Relaxed structures: amorphous SiO2/HfO2 with an oxide layer of 50% V and 50% Yb

Each slab has the added oxide between SiO2 below and HfO2 above. Learned potentials melted, quenched and relaxed it. DFT then relaxed only its middle, for up to 12 steps.

A slab (Hf24O112Si24V4Yb4), relaxed in r2SCAN:
168
Lattice="10.5 0 0 0 10.5 0 0 0 29" pbc="T T F"
O 6.755 5.609 5.074
O 3.919 6.022 5.064
O 9.316 6.219 5.082
O 10.026 8.776 5.081
O 8.464 3.611 5.249
O 1.366 6.71 5.247
O 8.96 0.891 5.463
Si 8.218 5.173 5.648
Si 10.4 7.28 5.649
Si 5.292 5.45 5.748
O 2.693 2.35 5.761
O 5.055 3.831 5.815
O 0.951 0.298 5.928
Si 9.948 10.167 5.931
Si 2.692 6.386 6.099
Si 8.991 2.382 6.168
Si 4.161 2.634 6.433
O 0.071 2.704 6.44
O 4.995 1.237 6.456
Si 1.38 1.749 6.527
O 3.12 7.67 6.993
O 5.401 6.365 7.115
O 5.299 9.043 7.067
O 2.547 5.173 7.192
O 8.339 5.241 7.267
O 10.437 7.407 7.279
O 9.418 9.768 7.429
O 8.08 2.36 7.521
Si 5.199 0.071 7.582
Si 4.609 7.704 7.65
O 3.86 3.095 7.955
O 1.715 1.569 8.09
O 6.625 0.3 8.289
Si 9.597 8.398 8.279
Si 3.162 4.442 8.52
O 8.208 7.57 8.548
O 3.906 0.121 8.56
Si 7.386 1.646 8.73
Si 8.342 5.941 8.707
O 6.228 2.632 9.228
Si 2.873 1.16 9.294
O 4.34 5.21 9.287
O 4.541 7.746 9.277
O 7.073 5.335 9.505
O 9.621 5.629 9.631
O 1.997 4.298 9.671
O 10.235 8.738 9.719
O 8.402 1.347 9.956
O 3.904 2.116 10.23
Si 4.311 6.496 10.291
O 2.096 0.52 10.587
Si 5.445 2.394 10.625
O 2.836 6.439 10.983
O 8.022 9.528 11.049
Si 6.64 5.1 11.051
Si 1.968 5.042 11.155
Si 9.476 8.789 11.16
Si 7.774 0.618 11.271
Si 9.501 5.771 11.253
O 5.56 6.309 11.322
O 6.227 1.135 11.397
O 5.811 3.751 11.431
O 0.443 5.254 11.716
O 9.285 7.299 11.71
O 8.115 5.073 11.819
Si 2.332 0.59 12.211
O 10.348 9.598 12.234
O 2.624 4.172 12.318
O 8.668 1.07 12.576
O 0.917 1.318 12.849
O 3.41 1.657 12.871
O 2.768 9.779 13.003
Si 10.097 0.406 13.151
O 7.005 9.845 13.744
O 6.708 6.993 13.766
Hf 2.57 3.153 13.981
O 6.584 4.168 14.043
O 9.249 2.803 14.339
O 9.789 0.021 14.684
Yb 3.846 0.098 14.654
V 7.264 5.58 14.679
V 6.695 8.527 14.719
Yb 7.57 1.318 14.76
O 5.373 1.728 14.864
O 1.066 4.172 14.967
O 8.885 5.288 15.246
O 3.631 4.221 15.275
O 2.413 1.619 15.376
V 9.941 3.761 15.502
O 5.284 9.002 15.553
Hf 5.473 3.537 15.72
O 8.003 8.13 15.785
O 2.279 9.598 15.924
O 6.325 5.574 16.099
O 2.526 6.886 16.084
O 7.274 2.789 16.35
O 7.76 0.127 16.485
Hf 9.421 9.533 16.481
O 10.207 2.721 16.82
Hf 2.211 5.026 16.906
V 2.057 8.277 16.932
Hf 1.596 1.598 17.174
O 0.325 8.059 17.317
O 10.476 0.357 17.548
O 0.348 5.024 17.527
O 2.605 3.257 17.689
O 5.365 3.805 17.787
O 5.382 0.803 17.885
Yb 6.613 9.509 18.035
O 5.841 7.503 18.09
O 2.589 0.442 18.331
Hf 6.852 2.228 18.262
Yb 6.835 5.585 18.264
O 2.922 8.332 18.411
O 8.71 8.966 18.414
O 3.252 5.667 18.576
O 8.059 3.76 18.796
O 8.677 6.183 19.043
O 7.857 0.783 19.154
Hf 9.909 4.348 19.211
Hf 10.022 7.603 19.303
Hf 9.759 0.522 19.444
Hf 4.05 3.924 19.437
Hf 4.407 7.417 19.396
Hf 4.124 0.768 19.483
O 0.069 2.38 19.716
O 5.234 9.369 19.845
O 5.601 2.417 19.915
O 5.469 5.697 19.937
O 3.08 2.38 20.029
O 0.517 5.931 19.971
O 0.313 9.373 19.981
O 4.377 0.611 21.549
O 9.627 0.616 21.547
O 4.38 4.112 21.55
O 9.63 4.117 21.549
O 4.382 7.617 21.552
O 9.634 7.609 21.55
O 1.651 0.611 21.743
O 6.901 0.612 21.746
O 1.655 4.112 21.745
O 6.905 4.113 21.744
O 1.66 7.611 21.744
O 6.907 7.61 21.745
Hf 0.537 2.362 22.03
Hf 5.787 2.362 22.033
Hf 0.539 5.862 22.034
Hf 5.791 5.861 22.034
Hf 0.54 9.36 22.03
Hf 5.788 9.36 22.035
Hf 3.123 0.61 23.132
Hf 8.372 0.612 23.131
Hf 3.123 4.109 23.134
Hf 8.374 4.112 23.133
Hf 3.126 7.61 23.135
Hf 8.376 7.61 23.134
O 4.414 2.361 23.502
O 9.665 2.364 23.5
O 4.417 5.859 23.503
O 9.668 5.861 23.505
O 4.417 9.362 23.507
O 9.666 9.364 23.498
O 1.974 2.359 23.56
O 7.224 2.363 23.561
O 1.976 5.861 23.563
O 7.227 5.861 23.563
O 1.975 9.359 23.559
O 7.226 9.36 23.56

A slab (Hf24O112Si24V4Yb4), relaxed in r2SCAN:
168
Lattice="10.5 0 0 0 10.5 0 0 0 30" pbc="T T F"
O 10.116 6.56 5.544
O 10.09 9.16 5.474
O 9.346 1.275 5.558
O 9.196 4.045 5.69
O 2.081 8.043 5.784
Si 0.441 7.893 6.056
O 7.469 5.895 6.224
Si 9.087 5.543 6.335
O 7.614 9.796 6.346
Si 9.2 10.285 6.25
O 4.703 9.292 6.374
O 5.853 1.203 6.54
Si 9.341 2.633 6.479
O 4.55 5.86 6.531
Si 3.198 8.731 6.856
Si 6.062 10.117 6.886
O 5.995 3.833 7.001
Si 6.083 5.442 6.997
O 0.166 2.857 7.381
O 2.293 9.936 7.45
Si 6.465 2.39 7.483
O 8.076 2.392 7.459
Si 3.392 6.002 7.732
O 0.282 7.858 7.697
O 10.027 10.475 7.655
O 1.754 5.787 7.799
O 9.614 5.577 7.912
O 3.493 7.612 8.009
Si 1.002 10.329 8.35
O 6.267 6.156 8.441
Si 0.398 6.431 8.508
O 6.15 9.936 8.502
O 3.85 4.76 8.702
O 1.461 1.271 8.931
Si 0.568 2.601 8.923
O 6.029 2.026 9.001
O 1.61 3.76 9.473
Si 5.918 0.556 9.618
O 1.043 9.396 9.773
Si 6.127 6.881 9.89
Si 3.053 4.212 10.021
O 10.415 6.441 10.029
O 10.005 2.515 10.115
O 4.521 0.037 10.213
O 4.787 7.767 10.235
O 7.349 7.956 10.259
O 7.104 0.234 10.716
O 3.903 3.109 10.82
O 6.237 5.613 10.864
O 2.894 5.5 11.034
Si 4.454 9.153 11.079
O 8.689 4.612 11.273
Si 1.422 9.089 11.334
Si 7.25 9.164 11.332
Si 9.755 5.883 11.408
O 3.001 9.259 11.71
Si 7.108 4.604 11.753
O 1.315 7.524 11.753
O 6.513 3.129 12.001
O 0.567 5.117 12.121
O 5.777 9.15 12.094
Yb 10.455 2.862 12.164
Si 1.926 6.091 12.169
Si 3.584 2.458 12.311
O 0.473 9.961 12.325
O 1.984 2.415 12.359
O 8.402 9.385 12.39
O 9.103 6.819 12.481
O 4.529 1.213 12.636
Yb 6.571 1.104 12.921
O 9.104 1.323 12.926
Si 9.585 10.286 13.101
O 6.835 5.132 13.309
O 4.258 3.571 13.485
O 2.543 6.136 13.669
Si 5.844 3.952 13.875
O 6.7 2.647 14.44
O 9.824 3.886 14.36
Yb 9.275 6.202 14.501
O 0.563 7.8 14.536
O 9.529 9.951 14.7
O 6.829 10.324 14.659
O 2.155 2.688 14.982
O 7.847 7.74 15.047
V 1.766 6.867 15.158
O 5.298 4.585 15.34
V 7.976 9.372 15.441
Hf 8.312 3.148 15.614
V 3.711 3.337 15.571
O 8.008 5.093 15.781
O 0.65 5.65 15.807
Hf 0.825 3.63 16.067
O 2.81 7.699 16.196
O 4.341 2.169 16.552
O 9.84 2.43 16.564
O 2.958 4.353 16.7
Hf 6.416 5.353 17.025
O 7.728 9.449 17.14
O 7.114 3.331 17.281
O 5.39 7.051 17.553
O 1.085 3.553 18.133
O 7.819 6.257 18.188
Hf 3.414 7.79 18.23
O 2.309 6.144 18.413
Hf 6.828 8.219 18.548
Yb 3.472 3.216 18.728
O 5.395 4.585 18.665
O 2.153 9.169 18.706
O 5.178 9.335 18.787
Hf 6.927 3.021 19.241
O 8.977 3.907 19.264
O 2.43 1.617 19.422
V 10.483 3.076 19.404
O 8.672 8.376 19.472
O 7.531 1.177 19.572
O 5.147 2.09 19.58
O 10.224 1.398 19.77
Hf 8.609 6.292 20.071
O 3.681 7.047 20.248
Hf 1.843 10.463 20.159
Hf 5.358 0.207 20.255
Hf 1.87 5.883 20.295
O 0.021 6.522 20.255
O 6.647 7.053 20.313
Hf 8.832 10.274 20.293
Hf 5.197 5.706 20.402
O 3.468 4.404 20.648
O 0.6 3.994 20.718
O 6.942 4.391 20.767
O 0.121 9.58 20.856
O 6.971 9.628 20.855
O 3.626 9.889 20.868
O 1.812 0.288 22.421
O 5.324 0.283 22.426
O 8.824 0.288 22.423
O 1.807 5.536 22.419
O 5.323 5.533 22.42
O 8.811 5.538 22.421
O 1.812 3.012 22.612
O 5.315 3.007 22.61
O 8.813 3.011 22.614
O 1.818 8.263 22.608
O 5.32 8.26 22.613
O 8.819 8.261 22.619
Hf 0.062 4.131 22.902
Hf 3.564 4.126 22.899
Hf 7.064 4.13 22.904
Hf 0.068 9.383 22.905
Hf 3.569 9.379 22.905
Hf 7.071 9.378 22.907
Hf 1.813 1.546 24.003
Hf 5.316 1.545 24.005
Hf 8.816 1.545 24.005
Hf 1.815 6.796 23.998
Hf 5.318 6.792 24.002
Hf 8.817 6.793 24.006
O 0.069 0.254 24.379
O 3.566 0.254 24.372
O 7.072 0.255 24.376
O 0.063 2.697 24.432
O 3.565 2.695 24.43
O 7.062 2.696 24.434
O 0.062 5.504 24.374
O 3.565 5.503 24.364
O 7.066 5.503 24.378
O 0.071 7.946 24.432
O 3.566 7.943 24.43
O 7.066 7.945 24.435

A slab (Hf24O112Si24V4Yb4), relaxed in r2SCAN:
168
Lattice="10.5 0 0 0 10.5 0 0 0 30" pbc="T T F"
O 8.869 8.301 5.469
O 10.175 5.834 5.59
O 0.759 0.532 5.727
O 6.502 7.397 5.716
O 6.655 10.052 5.719
O 0.396 3.266 5.772
O 6.299 2.237 5.856
O 8.28 4 5.871
O 0.887 8.255 6.031
Si 7.415 8.677 6.114
Si 10.03 7.358 6.157
Si 9.808 4.388 6.265
O 5.803 4.938 6.268
Si 6.811 3.659 6.462
Si 0.844 1.93 6.577
Si 6.358 0.833 6.7
Si 0.954 9.727 6.712
Si 6.037 6.415 6.912
O 2.39 1.992 7.14
O 4.859 0.7 7.416
O 2.43 9.941 7.38
O 7.738 0.859 7.599
O 4.779 7.23 7.553
O 9.678 7.114 7.72
O 10.159 9.803 7.734
O 10.222 1.77 7.777
O 7.6 8.695 7.756
Si 3.263 0.778 7.851
O 9.866 4.404 7.88
O 6.827 3.411 8.059
O 7.197 6.24 8.07
Si 9.21 0.554 8.246
Si 8.287 7.394 8.488
O 2.878 5.903 8.621
O 4.265 3.652 8.878
Si 3.914 7.117 8.896
O 1.506 3.759 9.237
Si 5.816 3.399 9.293
Si 10.444 4.228 9.406
Si 2.949 4.467 9.398
O 2.977 8.316 9.418
O 3.266 0.865 9.469
O 9.053 0.501 9.826
O 6.041 1.953 9.974
O 8.598 7.675 10.024
O 4.859 6.755 10.16
O 6.22 4.504 10.361
O 10.373 5.54 10.457
O 9.581 3.392 10.569
O 0.704 8.216 10.744
Si 2.297 8.295 10.912
O 3.275 4.752 10.972
Si 3.251 0.637 11.069
Si 9.665 7.995 11.222
Si 8.902 0.419 11.423
Si 4.113 6.068 11.449
O 2.749 9.691 11.549
Si 6.069 1.631 11.556
O 2.13 1.62 11.689
Si 9.55 4.713 11.689
O 4.689 0.831 11.808
O 7.399 0.79 11.901
O 2.972 7.154 11.89
O 9.167 9.401 11.884
Si 6.44 4.534 11.977
O 7.986 4.984 12.026
O 9.994 1.328 12.198
O 6.098 2.998 12.435
O 9.557 6.937 12.394
O 5.291 5.622 12.466
Si 0.999 1.354 12.808
O 10.108 4.539 13.251
O 1.101 0.068 13.779
O 1.17 2.665 13.756
O 6.855 4.749 14.245
Yb 9.279 6.35 14.352
V 10.484 3.524 14.782
O 8.989 2.786 14.902
O 9.439 8.328 15.056
Hf 10.412 9.974 15.234
O 1.464 7.129 15.314
O 4.959 6.355 15.485
V 6.384 5.452 15.635
O 10.415 5.123 15.714
O 5.865 0.962 15.795
O 8.696 0.159 15.928
O 7.673 6.61 15.93
O 3.501 2.07 16.304
O 0.719 2.824 16.257
Yb 7.725 1.93 16.493
O 3.387 9.8 16.527
V 4.437 0.718 16.623
Yb 7.982 8.674 16.627
V 1.289 6.238 16.712
O 2.456 4.989 16.754
O 6.292 4.1 16.882
Yb 4.167 7.735 16.866
O 0.673 9.561 16.94
O 5.926 8.95 17.139
Hf 2.215 3.094 17.508
O 2.131 7.427 17.946
O 8.581 2.957 18.198
O 0.028 6.189 18.165
Hf 2.031 9.756 18.299
O 7.466 0.695 18.412
O 4.707 0.821 18.391
O 1.583 1.263 18.395
O 4.803 6.356 18.402
Hf 5.788 4.628 18.755
O 7.71 5.506 18.826
O 8.023 8.471 18.765
O 3.954 3.454 18.864
Hf 9.53 4.532 18.95
Hf 6.155 9.756 18.977
O 0.998 3.698 19.064
O 3.962 8.917 19.08
Hf 0.946 7.069 19.839
O 1.022 8.986 19.799
Hf 7.96 1.926 19.983
O 6.251 3.13 20.018
Hf 4.485 1.965 20.118
Hf 7.715 7.069 20.116
Hf 4.396 7.284 20.148
Hf 0.72 1.983 20.167
O 6.126 8.377 20.433
O 9.637 0.794 20.535
O 9.472 3.33 20.526
O 9.629 6.194 20.538
O 6.084 0.673 20.611
O 2.639 1.161 20.644
O 5.976 5.886 20.609
O 2.633 6.275 20.566
O 0.853 1.986 22.243
O 4.357 1.981 22.242
O 7.861 1.985 22.247
O 0.857 7.236 22.255
O 4.359 7.231 22.252
O 7.864 7.234 22.251
O 4.356 4.705 22.441
O 7.862 4.708 22.446
O 0.861 9.956 22.443
O 4.362 9.954 22.437
O 7.865 9.957 22.44
O 0.86 4.709 22.451
Hf 2.611 0.571 22.723
Hf 6.113 0.572 22.726
Hf 9.612 0.575 22.729
Hf 2.61 5.823 22.738
Hf 6.109 5.822 22.732
Hf 9.611 5.825 22.739
Hf 0.858 3.233 23.833
Hf 4.357 3.234 23.828
Hf 7.859 3.236 23.833
Hf 0.862 8.49 23.838
Hf 4.362 8.488 23.832
Hf 7.864 8.488 23.833
O 2.607 1.94 24.194
O 6.108 1.941 24.199
O 9.609 1.943 24.203
O 2.611 7.195 24.209
O 6.114 7.192 24.203
O 9.611 7.195 24.213
O 2.611 4.382 24.265
O 6.106 4.382 24.256
O 9.608 4.385 24.265
O 2.614 9.637 24.256
O 6.112 9.634 24.254
O 9.612 9.639 24.261

A slab (Hf24O112Si24V4Yb4), relaxed in r2SCAN:
168
Lattice="10.5 0 0 0 10.5 0 0 0 29" pbc="T T F"
O 4.819 0.511 5.081
O 2.461 5.691 5.244
O 5.513 8.206 5.233
O 1.726 8.403 5.348
O 7.354 10.024 5.348
O 10.147 10.12 5.321
O 2.208 0.648 5.409
O 3.628 3.132 5.435
O 5.112 5.533 5.421
O 7.657 6.452 5.386
O 10.402 6.494 5.615
Si 5.764 9.775 5.676
Si 3.611 1.467 5.757
Si 3.704 4.766 5.847
Si 6.106 6.777 5.824
Si 1.202 9.896 5.827
Si 1.471 6.856 5.882
Si 8.765 9.824 6.165
Si 8.962 6.721 6.356
O 8.879 8.307 6.761
O 5.441 9.821 7.283
O 8.666 0.412 7.355
O 3.866 1.414 7.358
O 6.324 6.992 7.43
O 1.096 9.805 7.432
O 8.414 3.063 7.503
O 3.632 4.993 7.468
O 1.766 6.825 7.491
O 8.94 5.704 7.636
Si 5.03 0.634 8.175
O 6.371 1.542 8.225
Si 7.987 1.631 8.152
Si 3.048 6.274 8.313
Si 8.961 4.293 8.433
O 4.09 7.516 8.511
O 0.04 3.918 8.793
Si 5.64 7.211 8.867
Si 1.179 9.732 9.056
O 2.273 5.533 9.546
O 10.167 9.97 9.494
O 2.095 0.415 9.687
O 4.648 0.382 9.707
O 8.617 1.599 9.663
O 8.127 4.543 9.782
O 5.86 5.881 9.777
O 6.069 8.477 9.756
Si 1.165 4.389 9.862
O 1.649 8.388 9.907
Si 9.178 0.297 10.423
O 1.944 3.092 10.398
Si 3.379 0.398 10.699
Si 7.212 5.553 10.669
O 7.981 9.801 10.714
O 7.919 7.051 10.841
Si 7.142 8.478 10.96
O 0.329 4.899 11.188
Si 2.134 8.412 11.489
O 3.312 9.526 11.564
O 3.446 1.632 11.755
O 9.889 0.616 11.855
Si 2.559 2.988 11.907
O 2.657 6.998 12.048
O 6.95 4.931 12.101
O 3.34 4.393 12.212
O 0.883 8.94 12.425
O 6.547 8.713 12.459
V 0.119 4.794 12.907
O 1.408 2.91 13.047
Si 10.295 10.013 12.968
Si 2.984 5.745 13.059
O 9.641 6.167 13.115
O 9.031 9.08 13.438
O 9.547 3.68 13.672
O 1.511 5.464 13.837
Si 7.43 8.722 13.811
Yb 7.677 5.062 14.008
O 4.099 6.035 14.133
O 0.259 0.292 14.307
O 7.687 7.213 14.313
O 4.779 8.354 14.688
Yb 0.493 2.299 14.935
Yb 9.828 7.297 14.928
O 6.982 9.767 14.988
O 6.053 4.673 15.493
O 1.278 8.463 15.458
O 6.542 1.924 15.574
O 9.151 5.474 15.713
O 3.984 2.701 15.977
Hf 4.825 6.36 15.963
V 5.393 9.13 15.989
O 9.204 2.303 16.114
O 4.526 0.062 16.248
O 9.483 9.393 16.164
V 0.675 9.84 16.168
O 1.628 0.926 16.302
V 5.655 3.075 16.345
O 6.527 7.637 16.454
Yb 8.021 0.534 16.65
O 3.421 5.236 16.681
O 3.931 7.987 17.037
Hf 8.981 4.128 17.177
Hf 3.427 1.403 17.46
O 0.426 3.84 17.511
O 7.077 3.586 17.56
O 0.966 9.533 17.948
O 6.532 9.583 17.979
O 5.219 2.255 18.091
Hf 2.257 4.722 18.093
O 5.81 6.178 18.184
O 1.347 6.6 18.192
Hf 7.354 7.471 18.294
O 8.838 5.904 18.392
O 9.102 0.467 18.492
O 2.279 2.648 18.537
Hf 2.631 8.361 18.496
O 3.633 10.27 18.727
O 8.914 3.122 19.14
O 9.13 8.163 19.303
Hf 0.352 2.768 19.43
Hf 6.883 2.849 19.427
O 3.534 4.945 19.508
Hf 10.385 6.53 19.6
Hf 5.399 9.757 19.62
Hf 10.185 9.864 19.627
O 4.021 7.995 19.825
Hf 4.927 6.143 19.92
O 0.808 4.644 20.042
O 6.375 0.979 20.134
O 6.484 7.991 20.088
O 1.088 8.17 20.127
O 0.81 0.988 20.16
O 6.343 4.562 20.197
O 2.798 2.807 21.743
O 2.793 6.305 21.742
O 2.799 9.82 21.744
O 8.051 2.807 21.761
O 8.046 6.311 21.76
O 8.055 9.817 21.761
O 0.268 2.807 21.947
O 0.266 6.306 21.943
O 5.52 6.311 21.947
O 0.271 9.809 21.948
O 5.525 2.809 21.953
O 5.526 9.812 21.952
Hf 1.386 1.059 22.229
Hf 6.64 1.06 22.246
Hf 1.382 4.557 22.226
Hf 6.636 4.56 22.243
Hf 1.38 8.058 22.225
Hf 6.635 8.06 22.244
Hf 4.045 2.808 23.333
Hf 9.303 2.805 23.343
Hf 4.044 6.308 23.331
Hf 9.3 6.305 23.342
Hf 4.048 9.812 23.331
Hf 9.305 9.807 23.344
O 2.754 1.064 23.704
O 8.009 1.059 23.722
O 2.751 4.56 23.7
O 8.005 4.558 23.717
O 2.751 8.061 23.694
O 8.005 8.06 23.717
O 5.195 1.059 23.765
O 10.452 1.056 23.764
O 5.191 4.562 23.761
O 10.447 4.556 23.761
O 5.19 8.059 23.762
O 10.448 8.053 23.759

A slab (Hf24O112Si24V4Yb4), relaxed in r2SCAN:
168
Lattice="10.5 0 0 0 10.5 0 0 0 29" pbc="T T F"
O 3.032 5.545 5.094
O 1.016 7.548 5.128
O 3.666 2.724 5.17
O 10.329 9.98 5.319
O 8.821 7.913 5.395
O 6.169 8.656 5.519
O 4.324 0.111 5.555
O 1.853 0.997 5.702
O 9.912 2.078 5.815
O 6.963 6.157 5.758
Si 2.386 6.914 5.776
O 3.54 8.05 5.756
Si 10.304 8.427 5.797
Si 3.625 4.202 5.86
Si 3.38 1.358 6.022
Si 0.332 0.782 6.137
Si 7.364 7.682 6.062
Si 4.714 9.126 6.1
O 7.902 3.769 6.247
O 5.187 4.408 6.227
O 10.488 4.592 6.539
Si 6.7 4.818 6.604
Si 9.413 3.357 6.682
O 2.556 3.998 7.083
O 1.871 6.428 7.259
O 10.494 8.426 7.427
Si 1.29 4.928 7.495
O 3.558 1.579 7.629
O 0.295 0.471 7.741
O 7.48 7.823 7.662
O 4.841 9.188 7.701
O 9.469 2.91 8.243
O 6.757 5.049 8.216
Si 10.331 9.633 8.516
O 4.723 3.605 8.843
O 8.77 9.763 8.866
Si 4.137 2.093 8.994
O 0.736 4.806 8.978
Si 7.769 8.515 9.065
O 5.26 0.853 9.252
Si 4.987 9.629 9.272
Si 6.113 4.209 9.438
Si 10.21 3.668 9.53
O 7.062 2.917 9.748
O 6.485 9.239 9.667
O 0.67 9.347 9.845
O 8.222 7.394 10.119
O 3.106 1.951 10.192
O 0.749 2.84 10.458
O 9.132 4.345 10.515
O 4.136 9.22 10.537
V 6.575 1.439 10.605
O 5.68 4.982 10.785
Si 2.222 2.852 11.185
O 7.754 0.593 11.401
O 1.314 7.256 11.428
Si 0.667 8.705 11.355
O 3.118 4.209 11.534
O 5.458 1.85 11.688
Si 8.344 7.648 11.738
O 9.598 8.668 11.899
Si 4.591 4.866 12.022
Si 8.895 4.612 12.097
O 1.399 9.823 12.316
O 8.574 6.16 12.356
O 7.051 8.37 12.379
O 4.242 6.362 12.488
Yb 4.842 8.513 12.539
O 1.84 2.191 12.606
O 7.709 3.659 12.627
O 10.247 4.163 12.926
O 9.621 1.406 13.119
Yb 2.093 6.389 13.195
O 5.227 4.031 13.263
V 0.281 2.508 13.399
Yb 7.48 10.421 13.486
O 2.964 8.323 13.721
Si 6.626 3.398 13.825
Si 2.055 9.664 13.795
O 0.32 7.277 14.038
O 5.529 9.9 14.029
O 6.555 1.86 14.263
O 2.858 0.399 14.46
O 2.166 4.865 14.694
O 8.692 9.321 14.836
O 0.812 9.704 14.91
O 0.654 2.312 15.065
O 7.168 4.333 15.092
V 10.024 8.28 15.122
O 8.631 6.71 15.3
Yb 4.783 0.961 15.565
V 8.461 5.207 15.912
O 9.912 4.32 16.026
Hf 1.599 0.704 16.22
O 2.954 2.215 16.246
Hf 1.741 3.822 16.201
O 10.424 8.002 16.743
O 5.474 2.575 16.757
O 2.881 9.823 16.98
O 0.744 2.375 17.592
O 5.191 0.099 17.679
O 8.073 5.207 17.682
O 1.066 4.984 17.833
O 4.982 5.233 17.779
O 0.591 10.44 17.834
O 7.936 7.882 17.93
O 8.151 2.681 17.951
Hf 6.306 3.722 17.964
O 8.059 10.347 18.061
Hf 9.847 3.701 18.236
Hf 9.655 9.043 18.326
O 4.388 8.099 18.388
Si 2.988 8.98 18.357
Hf 6.348 9.072 18.399
O 1.827 7.903 18.667
Hf 4.562 1.125 19.356
Hf 1.016 1.198 19.397
Hf 8.042 1.272 19.448
O 2.839 2.052 19.367
Hf 1.085 6.235 19.401
Hf 4.727 6.248 19.391
Hf 8.04 6.46 19.438
O 6.16 2.332 19.48
O 9.839 7.479 19.578
O 9.876 2.325 19.744
O 2.991 10.019 19.68
O 9.793 4.997 19.827
O 6.354 7.55 19.785
O 6.447 5.02 19.877
O 2.893 5.452 19.907
O 6.337 10.305 19.962
O 9.834 10.289 19.969
O 1.105 0.933 21.537
O 4.612 0.935 21.532
O 8.115 0.929 21.541
O 1.101 6.181 21.538
O 4.611 6.18 21.534
O 8.107 6.18 21.537
O 1.105 3.656 21.726
O 4.608 3.659 21.727
O 8.106 3.652 21.727
O 1.11 8.909 21.729
O 4.614 8.91 21.717
O 8.116 8.905 21.729
Hf 2.856 4.777 22.019
Hf 6.359 4.777 22.021
Hf 9.855 4.775 22.019
Hf 2.862 10.028 22.015
Hf 6.366 10.028 22.016
Hf 9.862 10.028 22.027
Hf 1.108 2.192 23.118
Hf 4.61 2.193 23.116
Hf 8.108 2.191 23.122
Hf 1.106 7.442 23.118
Hf 4.609 7.445 23.111
Hf 8.108 7.44 23.119
O 2.864 0.904 23.483
O 6.36 0.904 23.485
O 9.863 0.903 23.498
O 2.857 3.345 23.546
O 9.856 3.344 23.547
O 2.857 6.156 23.483
O 6.36 6.154 23.49
O 9.857 6.151 23.49
O 2.863 8.595 23.54
O 6.357 8.596 23.541
O 6.357 3.345 23.551
O 9.859 8.593 23.554
